Relaxed surfaces of YNiP2 (I-4m2)

Miller indices refer to the conventional cell with roughly a = 3.8 Å, c = 9.2 Å. A slab's termination, or an adsorbate's site, needn't be the most stable one. Unless it was free, the lattice is the bulk crystal's, which may come from another functional.

A (103) slab (3 Ni, 6 P and 3 Y atoms), relaxed in RPBE with the first 6 atoms held:
12
Lattice="3.8447 0 0 -1.9224 7.4036 0 0 0 21.0293" pbc="T T F"
Ni 1.922 1.293 6.613
P 0 6.497 6.639
Y 1.922 4.488 7.079
P 0 2.245 7.163
Ni 0 5.864 8.811
P 0 3.636 9.109
Y 1.922 1.415 9.471
P 1.922 6.54 9.705
Ni 0 2.801 11.259
P 0 0.509 11.544
Y 0 5.717 11.72
P 1.922 3.663 11.901

A (103) slab (3 Ni, 6 P and 3 Y atoms), relaxed in RPBE with the first 6 atoms held:
12
Lattice="3.8447 0 0 -1.9224 7.4036 0 0 0 21.0293" pbc="T T F"
P 1.922 3.678 6.635
Y 0 5.733 6.813
P 0 0.531 6.971
Ni 0 2.812 7.277
P 1.922 6.595 8.811
Y 1.922 1.414 9.116
P 0 3.644 9.435
Ni 0 5.906 9.724
P 0 2.266 11.37
Y 1.922 4.514 11.447
Ni 1.922 1.318 11.921
P 0 6.523 11.895

A (103) slab with O added as an adsorbate (6 Ni, 1 O, 12 P and 6 Y atoms), relaxed in RPBE with the first 12 atoms held:
25
Lattice="1.9224 7.4036 0 -7.6894 0 0 0 0 21.0293" pbc="T T F"
Ni -5.767 1.293 6.613
Ni -1.922 1.293 6.613
P -3.845 6.497 6.639
P 0 6.497 6.639
Y -5.767 4.488 7.079
Y -1.922 4.488 7.079
P -3.845 2.245 7.163
P 0 2.245 7.163
Ni -3.845 5.864 8.811
Ni 0 5.864 8.811
P -3.845 3.636 9.109
P 0 3.636 9.109
Y -5.767 1.426 9.436
Y -1.924 1.391 9.389
P -5.766 6.525 9.701
P -1.926 6.619 9.661
Ni -0.005 2.821 11.244
Ni -3.847 2.854 11.233
P 0.004 0.514 11.519
P -3.847 0.579 11.489
Y -3.827 5.771 11.779
Y -0.021 5.769 11.763
P -5.773 3.749 11.962
P -1.924 3.385 12.085
O -1.921 4.9 12.788

A (103) slab with O added as an adsorbate (6 Ni, 1 O, 12 P and 6 Y atoms), relaxed in RPBE with the first 12 atoms held:
25
Lattice="1.9224 7.4036 0 -7.6894 0 0 0 0 21.0293" pbc="T T F"
P -5.767 3.678 6.635
P -1.922 3.678 6.635
Y -3.845 5.733 6.813
Y 0 5.733 6.813
P -3.845 0.531 6.971
P 0 0.531 6.971
Ni -3.845 2.812 7.277
Ni 0 2.812 7.277
P -5.767 6.595 8.811
P -1.922 6.595 8.811
Y -5.767 1.414 9.116
Y -1.922 1.414 9.116
P -3.853 3.648 9.448
P 0.012 3.656 9.436
Ni -0.005 5.907 9.725
Ni -3.845 5.883 9.77
P 0.026 2.13 11.275
P -3.883 2.222 11.383
Y -1.86 4.306 11.546
Y -5.84 4.51 11.535
P -0.442 6.62 11.787
Ni -5.778 1.216 11.903
Ni -1.918 1.311 11.941
P -3.455 6.468 11.934
O 0.065 5.336 12.735

A (103) slab (6 Ni, 12 P and 6 Y atoms), relaxed in RPBE with the first 12 atoms held:
24
Lattice="1.9224 7.4036 0 -7.6894 0 0 0 0 21.0293" pbc="T T F"
P -5.767 3.678 6.635
P -1.922 3.678 6.635
Y -3.845 5.733 6.813
Y 0 5.733 6.813
P -3.845 0.531 6.971
P 0 0.531 6.971
Ni -3.845 2.812 7.277
Ni 0 2.812 7.277
P -5.767 6.595 8.811
P -1.922 6.595 8.811
Y -5.767 1.414 9.116
Y -1.922 1.414 9.116
P -3.883 3.633 9.433
P 0.004 3.652 9.44
Ni -3.842 5.896 9.75
Ni 0 5.916 9.737
P -3.835 2.134 11.408
P 0.06 2.353 11.436
Y -5.784 4.592 11.443
Y -1.937 4.331 11.455
Ni -1.818 1.222 11.867
Ni -5.799 1.25 11.907
P -3.476 6.522 11.902
P -0.347 6.493 11.903

A (103) slab with CO added as an adsorbate (1 C, 6 Ni, 1 O, 12 P and 6 Y atoms), relaxed in RPBE with the first 12 atoms held:
26
Lattice="1.9224 7.4036 0 -7.6894 0 0 0 0 21.0293" pbc="T T F"
P -5.767 3.678 6.635
P -1.922 3.678 6.635
Y -3.845 5.733 6.813
Y 0 5.733 6.813
P -3.845 0.531 6.971
P 0 0.531 6.971
Ni -3.845 2.812 7.277
Ni 0 2.812 7.277
P -5.767 6.595 8.811
P -1.922 6.595 8.811
Y -5.767 1.414 9.116
Y -1.922 1.414 9.116
P -3.833 3.676 9.403
P -0.007 3.658 9.411
Ni -3.848 5.914 9.701
Ni 0.003 5.898 9.737
P -0.028 2.197 11.279
P -3.83 2.273 11.269
Y -1.929 4.598 11.412
Y -5.754 4.404 11.473
P -4.076 6.564 11.832
Ni -1.958 1.289 11.889
P 0.268 6.533 11.895
Ni -5.737 1.391 12.174
C -5.742 1.681 13.936
O -5.762 1.834 15.086

A (103) slab with CO added as an adsorbate (1 C, 6 Ni, 1 O, 12 P and 6 Y atoms), relaxed in RPBE with the first 12 atoms held:
26
Lattice="1.9224 7.4036 0 -7.6894 0 0 0 0 21.0293" pbc="T T F"
P -5.767 3.678 6.635
P -1.922 3.678 6.635
Y -3.845 5.733 6.813
Y 0 5.733 6.813
P -3.845 0.531 6.971
P 0 0.531 6.971
Ni -3.845 2.812 7.277
Ni 0 2.812 7.277
P -5.767 6.595 8.811
P -1.922 6.595 8.811
Y -5.767 1.414 9.116
Y -1.922 1.414 9.116
P -3.883 3.657 9.416
P -0.001 3.671 9.409
Ni -3.844 5.899 9.71
Ni -0.001 5.911 9.734
P -3.839 2.173 11.278
P 0.047 2.283 11.282
Y -1.944 4.384 11.44
Y -5.778 4.584 11.447
P -3.583 6.57 11.831
Ni -1.854 1.26 11.853
P -0.289 6.508 11.904
Ni -5.782 1.39 12.186
C -5.766 1.657 13.953
O -5.735 1.799 15.104

A (103) slab with H added as an adsorbate (1 H, 6 Ni, 12 P and 6 Y atoms), relaxed in RPBE with the first 12 atoms held:
25
Lattice="1.9224 7.4036 0 -7.6894 0 0 0 0 21.0293" pbc="T T F"
P -5.767 3.678 6.635
P -1.922 3.678 6.635
Y -3.845 5.733 6.813
Y 0 5.733 6.813
P -3.845 0.531 6.971
P 0 0.531 6.971
Ni -3.845 2.812 7.277
Ni 0 2.812 7.277
P -5.767 6.595 8.811
P -1.922 6.595 8.811
Y -5.767 1.414 9.116
Y -1.922 1.414 9.116
P -0.003 3.631 9.442
P -3.842 3.652 9.432
Ni -3.844 5.914 9.738
Ni -0.001 5.888 9.726
P -3.864 2.299 11.374
P 0.005 2.258 11.449
Y -5.77 4.447 11.411
Y -1.916 4.484 11.47
Ni -5.753 1.269 11.904
Ni -1.954 1.384 11.913
P -3.881 6.476 11.931
P 0.001 6.563 11.929
H 1.439 6.413 12.343

A (103) slab (7 Ni, 14 P and 7 Y atoms), relaxed in r2SCAN with the first 12 atoms held:
28
Lattice="3.8104 0 0 -1.9052 7.3149 0 0 0 30.4562" pbc="T T F"
Ni 0 2.785 12.406
P 0 0.586 12.706
Y 0 5.698 13
P 1.905 3.494 13.294
Ni 1.905 7.122 14.784
P 1.905 4.924 15.084
Y 0 2.72 15.378
P 1.905 0.517 15.672
Ni 1.905 4.145 17.162
P 1.905 1.947 17.462
Y 1.905 7.058 17.756
P 0 4.854 18.05
Ni 1.905 1.367 7.843
P 0 6.529 7.969
Y 1.905 4.508 8.343
P 0 2.267 8.385
Ni 0 5.782 10.065
P 0 3.558 10.304
Y 1.905 1.336 10.577
P 1.905 6.462 10.938
Ni 1.905 1.18 19.526
P 0 6.303 19.846
Y 1.905 4.118 20.199
P 0 1.893 20.381
Ni 0 5.483 21.954
P 0 3.214 22.22
Y 1.905 1.043 22.38
P 1.905 6.291 22.563

A (112) slab (7 Ni, 14 P and 7 Y atoms), relaxed in r2SCAN:
28
Lattice="5.3008 0 0 0 5.3887 0 0 0 30.3865" pbc="T T F"
P 3.055 5.364 7.645
Y 3.971 2.684 8.325
Ni 1.357 4.21 8.404
P 4.905 5.307 8.848
P 1.597 2.669 9.89
Ni 5.241 1.334 10.521
Y 2.611 0.01 10.615
P 3.589 2.714 11.121
P 0.211 5.379 12.286
Y 1.184 2.69 12.85
Ni 3.84 4.029 12.884
P 2.175 5.384 13.47
P 4.139 2.684 14.617
Ni 2.473 1.352 15.193
Y 5.124 5.379 15.193
P 0.807 2.684 15.77
P 2.771 5.384 16.916
Y 3.762 2.69 17.537
Ni 1.107 4.029 17.503
P 4.735 5.379 18.1
P 1.357 2.714 19.266
Y 2.335 0.01 19.771
Ni 5.006 1.334 19.865
P 3.349 2.669 20.496
P 0.041 5.307 21.538
Ni 3.589 4.21 21.983
Y 0.975 2.684 22.061
P 1.891 5.364 22.741

A (116) slab (8 Ni, 16 P and 8 Y atoms), relaxed in r2SCAN:
32
Lattice="5.3887 0 0 0 9.2831 0 0 0 25.23" pbc="T T F"
P 0.121 2.787 7.831
Ni 1.16 4.552 8.131
Y 5.366 0.008 8.205
P 0.046 6.441 8.279
P 2.669 0.447 8.954
Ni 4.036 2.209 9.269
Y 2.731 6.903 9.382
P 2.69 3.965 9.552
P 0.052 7.389 10.357
Y 5.375 4.477 10.589
Ni 1.347 9.124 10.694
P 5.38 1.566 10.959
P 2.686 5.05 11.588
Y 2.685 2.117 11.861
Ni 4.051 6.785 11.968
P 2.714 8.513 12.288
P 0.02 2.711 12.942
Ni 1.356 4.439 13.262
Y 5.379 9.107 13.369
P 5.381 6.174 13.642
P 2.685 0.375 14.271
Ni 4.042 2.1 14.536
Y 2.68 6.747 14.641
P 2.746 3.835 14.873
P 5.385 7.259 15.678
Y 0.036 4.321 15.848
Ni 1.341 9.016 15.961
P 5.364 1.495 16.276
Y 2.672 1.933 17.025
P 2.74 4.783 16.951
Ni 3.854 6.672 17.099
P 2.816 8.437 17.399

A (114) slab (14 Ni, 28 P and 14 Y atoms), relaxed in r2SCAN:
56
Lattice="5.3887 0 0 0 14.1248 0 0 0 27.4911" pbc="T T F"
Y 5.373 0.119 7.937
P 2.7 0.537 8.367
P 0.064 11.475 8.471
P 2.69 4.3 8.596
Ni 3.772 2.398 8.729
P 0.161 7.757 8.723
Ni 1.161 9.575 8.704
Y 5.374 5.018 9.336
Y 2.75 12.091 9.447
P 5.37 2.204 10.198
P 2.658 5.808 10.189
P 2.704 9.263 10.217
Ni 1.378 0.473 10.285
Ni 4.072 7.497 10.253
P 0.082 12.799 10.34
Y 0.002 9.994 11.119
Y 2.674 2.98 11.222
P 5.367 3.728 11.945
P 2.739 0.175 12.001
Ni 1.362 5.471 11.963
P 5.387 7.212 12.011
P 2.689 10.752 11.998
Ni 4.045 12.511 12.004
Y 0.02 0.902 12.856
Y 2.699 7.966 12.869
Ni 4.091 3.398 13.746
P 2.715 5.172 13.7
Ni 1.365 10.461 13.746
P 0.005 12.221 13.74
P 2.715 1.624 13.791
P 0.005 8.7 13.751
Y 0.02 5.895 14.635
Y 2.699 12.955 14.623
Ni 1.362 1.325 15.528
P 5.367 3.068 15.546
P 2.739 6.621 15.49
Ni 4.045 8.41 15.487
P 2.689 10.169 15.493
P 5.387 13.709 15.48
Y 2.674 3.817 16.269
Y 0.002 10.927 16.372
Ni 1.378 6.323 17.206
P 0.082 8.122 17.151
Ni 4.072 13.424 17.238
P 2.658 0.988 17.302
P 5.37 4.593 17.293
P 2.704 11.658 17.274
Y 2.75 8.83 18.044
Y 5.374 1.778 18.156
Ni 3.772 4.398 18.762
Ni 1.161 11.346 18.787
P 0.161 13.164 18.768
P 2.69 2.496 18.896
P 0.064 9.446 19.02
P 2.7 6.259 19.124
Y 5.373 6.677 19.554
